Relaxed structures: amorphous Zr73Hf27 oxynitride with 11% N

A learned potential made each cell by melting and quenching, and DFT then relaxed it at 0 K.

A cell of the glass, with its volume free (Hf10N8O60Zr26), relaxed in r2SCAN+rVV10:
104
Lattice="10.9306 0 0 0 10.9306 0 0 0 10.9306" pbc="T T T"
O 8.623 9.175 0.018
Hf 4.786 3.362 0.259
O 3.904 1.345 0.485
Zr 4.536 6.996 0.52
O 0.403 9.103 0.551
Zr 9.219 4.545 0.721
Zr 7.589 1.589 0.814
O 6.023 10.8 0.805
O 1.909 4.959 1.071
N 9.69 6.717 1.189
Zr 10.35 10.722 1.227
O 0.897 1.76 1.276
O 2.613 7.652 1.285
Zr 6.965 9.041 1.29
O 4.757 5.152 1.421
Hf 0.803 6.627 1.566
O 8.398 10.91 1.815
N 6.11 2.518 1.987
O 8.749 2.802 2.005
O 5.256 8.067 2.071
O 10.7 4.71 2.219
O 7.841 5.207 2.173
O 3.274 3.095 2.339
Zr 4.872 0.848 2.385
O 3.356 10.365 2.447
Hf 1.265 3.389 2.597
O 8.028 8.364 2.863
N 0.267 10.692 3.049
Zr 3.98 4.832 3.308
Zr 9.102 6.562 3.288
O 0.2 7.432 3.322
O 5.938 10.112 3.313
Zr 7.345 3.66 3.355
Zr 4.172 8.755 3.681
Hf 2.082 0.343 3.763
O 2.027 4.862 4.05
O 4.09 1.218 4.236
O 4.367 6.732 4.172
O 1.186 2.184 4.26
O 2.11 9.208 4.342
Zr 10.849 9.173 4.294
O 5.529 4.274 4.351
Hf 7.544 9.566 4.511
O 10.239 5.436 4.681
O 7.712 5.568 4.665
O 9.024 10.87 4.737
O 9.163 8.116 4.995
O 8.259 2.916 5.09
O 6.52 8.117 5.468
Zr 5.908 6.139 5.696
O 4.284 9.429 5.678
O 6.434 0.158 5.79
Zr 1.024 5.542 5.794
O 2.146 0.326 5.877
Zr 4.519 1.056 6.241
Zr 8.327 1.133 6.226
Zr 8.98 4.693 6.179
O 2.229 7.192 6.174
O 0.297 9.269 6.288
Hf 1.062 2.022 6.432
O 0.174 3.799 6.422
Zr 2.337 9.316 6.511
O 3.015 2.513 6.742
O 4.289 5.255 6.651
O 10.226 1.218 6.983
O 8.184 9.845 6.962
O 10.263 6.259 7.055
Zr 9.6 8.162 7.077
O 7.22 5.361 7.166
N 5.598 2.482 7.3
Zr 5.98 9.261 7.256
N 5.325 7.382 7.731
O 8.777 3.419 7.767
O 2.063 5.101 7.913
Hf 3.371 6.756 7.856
O 4.34 10.667 7.867
Zr 4.053 3.728 7.961
O 8.08 1.148 8.383
O 2.395 8.504 8.373
O 1.052 1.898 8.628
N 8.152 7.897 8.563
Hf 6.94 3.052 8.738
O 10.349 9.073 8.825
Zr 9.97 2.269 8.973
Zr 6.851 6.41 9.006
Zr 8.542 10.137 9.084
O 6.452 10.007 9.167
N 5.634 4.473 9.528
N 3.094 3.363 9.922
Hf 1.66 4.927 9.947
O 3.269 6.439 9.87
O 8.598 5.649 9.972
O 2.422 10.717 10.015
Zr 4.708 10.803 9.991
O 6.032 1.88 10.187
O 10.909 3.809 10.207
Zr 9.632 7.477 10.221
O 9.768 0.684 10.311
O 0.759 6.83 10.289
O 8.38 2.992 10.381
Hf 2.093 8.704 10.4
Zr 1.972 1.672 10.478
O 4.164 8.958 10.549
O 6.426 7.414 10.831

A cell of the glass, with its volume free (Hf9N6O57Zr24), relaxed in r2SCAN+rVV10:
96
Lattice="10.5712 0 0 0 10.5712 0 0 0 10.5712" pbc="T T T"
O 3.617 3.582 0.235
O 3.483 6.114 0.189
O 3.446 8.721 0.389
O 6.171 7.972 0.555
O 6.073 5.491 0.699
O 0.681 8.636 0.682
Zr 0.053 2.215 0.753
N 1.51 0.782 0.87
N 4.179 0.801 0.962
O 8.596 6.37 1.193
Zr 5.1 9.577 1.323
Hf 1.952 7.13 1.417
O 6.168 2.999 1.586
Zr 4.466 4.873 1.702
O 9.512 0.56 1.752
Zr 7.65 1.452 1.873
O 8.992 3.169 1.925
Zr 7.551 4.745 1.945
Zr 8.126 8.256 1.876
Hf 0.567 9.916 2.22
O 1.133 3.083 2.327
O 6.94 10.088 2.343
Hf 2.898 1.754 2.377
O 0.693 6.018 2.667
O 3.575 6.455 2.653
O 3.659 3.532 3.05
O 6.964 7.215 3.049
O 1.764 8.4 3.05
O 9.723 8.588 3.052
O 4.646 9.141 3.173
O 5.962 4.814 3.354
O 1.635 0.589 3.476
Zr 10.371 4.081 3.527
O 4.418 1.219 3.817
O 8.563 5.057 3.773
O 6.982 1.725 3.91
Zr 5.322 3.064 4.303
Hf 0.474 7.264 4.316
Zr 5.954 10.386 4.349
Zr 4.232 7.43 4.361
O 9.886 2.394 4.554
Hf 7.316 6.441 4.868
O 0.408 5.141 5.209
O 6.202 8.433 5.165
O 8.027 10.466 5.189
O 2.382 6.721 5.33
Zr 0.941 0.985 5.354
O 0.574 9.19 5.447
N 9.184 7.244 5.473
O 5.279 6.125 5.586
O 3.776 8.802 5.687
Zr 8.253 1.901 5.813
O 6.739 3.297 5.89
N 4.185 3.493 6.028
N 1.72 2.659 6.194
Hf 2.387 4.683 6.228
O 5.276 0.332 6.285
Zr 9.155 9.208 6.305
O 2.428 0.093 6.479
O 10.056 0.968 6.709
O 7.609 5.531 6.718
Hf 2.113 8.61 6.875
Zr 3.58 1.634 7.031
Zr 9.675 5.696 6.957
Zr 5.393 9.008 7.071
Zr 5.653 4.705 7.152
O 9.118 3.464 7.391
O 0.608 7.311 7.401
O 7.404 8.828 7.404
O 7.638 1.119 7.697
O 0.977 4.654 7.764
O 3.505 5.089 7.943
Zr 0.41 2.589 8.009
O 3.793 8.01 8.037
O 9.6 9.531 8.272
O 2.031 1.572 8.627
O 5.965 3.34 8.696
O 5.972 6.337 8.672
O 9.243 6.503 8.756
O 1.659 9.281 8.782
O 4.332 1.061 8.864
Hf 7.945 2.723 8.992
O 5.697 9.361 9.148
Zr 7.714 10.077 9.071
Zr 10.57 8.065 9.354
O 9.674 1.744 9.513
Zr 2.257 4.848 9.565
Hf 4.685 7.457 9.746
Zr 2.694 0.093 9.928
Zr 7.63 6.343 9.927
O 0.857 3.497 9.992
O 8.1 4.365 10.162
O 1.105 6.389 10.203
Zr 5.187 2.209 10.34
N 7.114 1.197 10.418
O 8.555 8.554 10.355

A cell of the glass, with its volume free (Hf9N6O57Zr24), relaxed in r2SCAN+rVV10:
96
Lattice="10.6299 0 0 0 10.6299 0 0 0 10.6299" pbc="T T T"
O 7.81 6.246 0.087
N 10.391 3.168 0.241
N 2.216 5.192 0.204
O 7.782 3.545 0.255
O 10.251 5.818 0.288
Zr 1.421 1.72 0.466
Zr 6.372 9.712 0.68
O 10.316 8.453 0.755
O 9.838 0.43 0.985
O 4.51 10.36 1.218
O 3.234 2.675 1.287
Zr 8.777 2.217 1.411
Hf 3.931 4.717 1.398
O 1.864 10.623 1.405
O 6.965 0.993 1.496
Zr 0.749 4.513 1.605
Zr 8.952 6.97 1.569
Hf 4.989 1.717 1.779
O 7.454 8.462 1.802
O 0.76 2.454 2.435
O 5.463 3.58 2.444
Zr 0.185 9.954 2.425
O 4.944 6.093 2.484
O 1.626 8.378 2.825
O 2.445 4.862 2.884
N 10.423 5.918 2.874
Zr 3.313 9.741 2.883
O 8.728 3.284 3.055
O 7.764 6.18 3.224
O 9.495 8.486 3.411
O 4.363 0.819 3.518
O 5.373 9.055 3.528
O 9.897 0.466 3.831
Zr 6.004 5.06 3.801
Zr 7.16 8.241 3.901
O 1.767 0.102 3.995
Hf 0.444 7.415 4.114
Zr 9.215 4.777 4.27
O 7.447 10.235 4.279
Zr 0.692 1.883 4.443
O 2.606 2.673 4.734
Zr 2.235 4.679 4.863
O 3.397 9.028 4.937
Hf 5.545 0.038 5.032
O 5.951 2.263 4.968
O 0.322 3.903 4.962
O 4.362 4.884 5.052
O 6.132 6.857 5.214
O 1.822 6.592 5.476
N 7.61 4.583 5.578
O 9.75 6.481 5.565
Hf 9.074 10.287 5.555
O 0.328 8.966 5.799
O 9.236 1.819 5.895
Zr 4.282 2.857 5.92
O 8.112 8.475 6.014
Zr 4.286 7.455 6.062
Zr 2.223 10.104 6.283
O 3.956 0.833 6.357
O 0.944 1.075 6.427
O 7.052 0.489 6.511
Zr 7.404 2.659 6.481
O 5.404 9.109 6.517
Hf 7.942 6.359 6.761
O 2.863 4.119 6.969
Zr 0.474 7.238 7.165
O 2.591 8.272 7.244
N 5.44 2.697 7.669
O 9.207 10.36 7.734
Zr 10.172 1.859 7.837
Zr 7.106 9.585 7.861
O 9.529 6.085 8.036
O 4.598 6.97 8.039
O 7.177 7.615 8.21
O 0.276 3.735 8.289
N 8.336 2.695 8.408
O 7.137 5.049 8.381
O 2.825 10.4 8.388
O 1.588 6.202 8.489
Zr 4.21 1.243 8.639
Hf 2.122 4.261 8.801
O 0.233 8.367 8.836
Hf 3.837 8.704 8.967
O 5.393 10.177 8.997
O 0.401 0.816 9.386
O 2.619 2.37 9.393
Hf 6.389 3.332 9.404
Zr 9.209 4.512 9.52
Zr 6.147 6.475 9.611
Zr 9.866 9.86 9.776
O 7.845 9.802 9.862
O 5.099 4.783 10.246
O 5.277 1.906 10.291
Zr 1.193 7.096 10.312
O 5.356 8.105 10.431
O 2.701 8.288 10.489

A cell of the glass, with its volume free (Hf10N8O60Zr26), relaxed in r2SCAN+rVV10:
104
Lattice="10.91 0 0 0 10.91 0 0 0 10.91" pbc="T T T"
O 8.384 3.158 0.076
O 4.285 10.624 0.073
O 8.516 5.697 0.242
O 2.243 7.468 0.256
O 7.789 8.269 0.395
N 8.159 0.057 0.527
Zr 6.592 4.135 0.454
Zr 4.211 6.674 0.721
O 10.704 2.248 0.797
N 4.357 3.837 0.9
Zr 5.955 9.461 0.916
O 2.457 1.675 1.037
O 6.076 6.004 1.125
Zr 2.582 9.433 1.089
Hf 4.548 1.608 1.178
Zr 0.326 7.11 1.275
Zr 8.67 1.753 1.537
O 10.853 5.172 1.734
O 6.58 2.439 1.769
Zr 7.785 6.704 1.979
N 4.315 8.613 1.978
Zr 8.908 9.698 2.048
N 10.715 10.577 2.274
O 5.377 0.106 2.382
O 9.617 7.677 2.365
Zr 0.985 1.324 2.574
O 3.554 6.002 2.575
O 1.436 8.252 2.552
Zr 3.192 3.937 2.694
O 7.058 8.761 2.693
O 2.504 10.64 2.78
N 8.009 0.577 3.129
O 1.347 3.29 3.096
O 8.388 4.977 3.06
O 4.212 2.237 3.196
O 9.97 2.253 3.289
Zr 10.385 4.28 3.586
O 6.418 6.541 3.731
Zr 6.351 1.569 3.762
Hf 4.161 9.991 3.82
Zr 0.631 9.387 4.033
Hf 4.341 6.448 4.447
O 0.645 0.507 4.58
O 3.578 4.529 4.623
O 0.653 5.411 4.616
N 9.166 9.597 4.625
Hf 9.375 0.765 4.676
Zr 7.102 8.433 4.726
O 6.157 3.374 4.755
O 4.946 8.438 4.913
O 5.482 0.149 5.01
Hf 7.41 5.062 5.021
O 2.592 9.777 5.251
O 9.218 4.085 5.355
O 0.187 8.031 5.414
O 7.711 1.443 5.604
O 8.205 7.012 5.564
O 2.83 7.054 5.692
O 2.73 2.024 5.888
O 5.54 5.655 5.871
Zr 4.319 3.184 5.978
Zr 0.936 6.359 6.266
O 10.436 1.81 6.443
Zr 1.323 0.802 6.508
Zr 9.438 8.612 6.637
O 7.23 9.308 6.651
Hf 6.534 0.402 6.925
Hf 3.281 8.684 6.92
O 0.028 10.027 7.035
O 7.373 4.439 7.077
Zr 8.974 3.09 7.217
O 5.054 1.606 7.389
O 1.592 5.095 7.613
O 4.816 9.912 7.556
O 4.22 4.167 7.683
O 10.181 7.015 7.737
O 4.827 7.414 7.708
Zr 5.827 5.524 7.905
O 2.408 10.451 7.902
O 7.99 1.465 8.063
O 1.843 7.897 8.192
Zr 6.223 8.597 8.58
O 7.296 6.866 8.67
N 9.012 9.212 8.72
O 9.856 3.839 8.783
Hf 4.158 0.458 8.93
O 2.699 1.887 8.908
Zr 0.566 9.551 9.005
O 6.492 10.606 9.104
O 10.627 0.646 9.323
Zr 1.75 5.937 9.338
Hf 8.596 0.138 9.456
O 5.957 4.346 9.568
Zr 3.754 3.639 9.734
Zr 9.09 7.294 9.665
O 3.732 5.78 9.799
O 4.969 1.956 10.119
N 1.554 3.919 10.218
O 10.826 6.15 10.232
Hf 1.217 1.733 10.288
O 5.228 8.18 10.38
O 1.749 10.491 10.424
Zr 10.209 4.21 10.739
O 10.63 8.528 10.723

A cell of the glass, with its volume free (Hf9N8O58Zr26), relaxed in r2SCAN+rVV10:
101
Lattice="10.8857 0 0 0 10.8857 0 0 0 10.8857" pbc="T T T"
O 6.078 1.839 0.095
Zr 1.722 0.131 0.25
O 0.911 3.527 0.22
O 1.322 6.636 0.188
Zr 5.026 3.48 0.604
O 6.732 4.635 0.604
Zr 7.793 0.762 0.695
O 4.965 7.783 0.701
N 0.566 9.386 0.71
O 7.624 7.191 0.761
O 3.641 10.381 0.784
O 9.473 4.928 0.967
Hf 3.316 6.547 0.971
O 9.063 2.365 1.055
Zr 0.535 5.138 1.31
O 8.792 10.19 1.569
O 1.476 1.208 1.883
O 4.84 5.489 1.988
O 2.729 8.141 2.081
Zr 6.68 6.316 2.307
O 2.458 5.302 2.401
Zr 4.583 9.364 2.393
O 6.343 10.857 2.396
O 4.896 2.873 2.557
Hf 0.803 8.607 2.573
Hf 9.08 3.383 2.839
O 0.236 6.663 2.796
O 0.229 3.87 3.033
O 6.56 8.216 3.006
O 3.925 0.289 3.35
O 8.027 5.159 3.275
Zr 8.066 9.565 3.256
Hf 1.097 1.948 3.601
Zr 4.178 4.516 3.664
Hf 5.748 1.306 3.758
O 10.021 1.604 3.762
N 7.424 2.563 3.838
O 9.913 8.902 3.821
O 1.424 9.915 4.02
O 2.572 3.33 4.069
N 4.074 8.644 4.212
Zr 1.235 5.559 4.293
O 5.782 5.83 4.42
O 7.595 0.021 4.631
O 9.323 3.711 5.107
Hf 7.213 4.368 5.071
O 3.226 5.629 5.109
Hf 3.238 10.348 5.083
Zr 8.763 1.535 5.423
O 5.112 3.445 5.433
O 1.818 1.411 5.507
N 1.019 7.166 5.546
Hf 4.73 7.335 5.599
Zr 0.172 9.077 5.614
O 5.077 0.761 5.656
N 0.888 4.364 6.039
Zr 2.626 3.317 6.164
O 10.246 0.121 6.27
O 6.556 7.98 6.419
O 4.337 9.34 6.549
O 7.624 2.952 6.61
O 7.976 5.507 6.557
N 1.85 9.865 6.719
O 9.38 8.713 6.794
O 7.511 0.534 7.069
Zr 5.851 2.189 7.094
Zr 9.791 4.175 7.133
Zr 1.482 6.119 7.266
Zr 6.122 9.864 7.288
N 3.785 6.941 7.454
Zr 1.151 0.684 7.63
O 10.239 6.126 7.551
Zr 8.351 7.223 7.559
O 10.035 1.966 7.758
O 2.638 2.091 7.821
O 2.915 4.572 7.845
Zr 3.082 8.886 8.122
Zr 9.125 10.647 8.087
O 5.298 0.686 8.31
O 5.436 3.665 8.363
Zr 4.7 5.489 8.649
O 7.636 9.173 8.61
O 0.452 3.984 8.706
O 1.503 7.68 8.69
O 10.849 9.941 8.883
O 5.009 9.114 9.028
O 8.771 4.05 9.125
O 6.633 6.49 9.092
O 2.747 10.591 9.271
Zr 2.274 3.372 9.511
O 9.2 7.235 9.62
O 0.899 1.46 9.704
O 8.826 0.869 9.828
Zr 10.097 2.658 9.949
Zr 0.094 8.191 10.002
Hf 4.724 0.374 10.189
Zr 6.516 8.315 10.282
N 3.735 4.959 10.407
Zr 8.181 5.491 10.403
O 3.584 2.121 10.583
O 6.44 10.226 10.808
